Relaxed surfaces of GaAlZn2 (R3m)

Miller indices refer to the conventional cell with roughly a = 2.7 Å, c = 28.6 Å. A slab's termination, or an adsorbate's site, needn't be the most stable one. Unless it was free, the lattice is the bulk crystal's, which may come from another functional.

A (0001) slab (2 Al, 2 Ga and 4 Zn atoms), relaxed in r2SCAN+rVV10 with the first 4 atoms held:
8
Lattice="2.7837 0 0 -1.3919 2.4108 0 0 0 29.905" pbc="T T F"
Zn 0 1.607 11.616
Zn 1.392 0.804 13.794
Ga 0 1.607 16.111
Al 0 0 18.496
Ga 0 0 6.942
Al 1.392 0.804 9.359
Zn 1.392 0.804 20.755
Zn 0 0 22.99

A (0001) slab (2 Al, 2 Ga and 4 Zn atoms), relaxed in r2SCAN+rVV10 with the first 4 atoms held:
8
Lattice="2.7837 0 0 -1.3919 2.4108 0 0 0 29.8366" pbc="T T F"
Zn 0 0 11.409
Ga 1.392 0.804 13.726
Al 0 1.607 16.111
Zn 0 0 18.372
Al 0 0 6.974
Zn 1.392 0.804 9.251
Zn 0 1.607 20.527
Ga 0 0 22.854
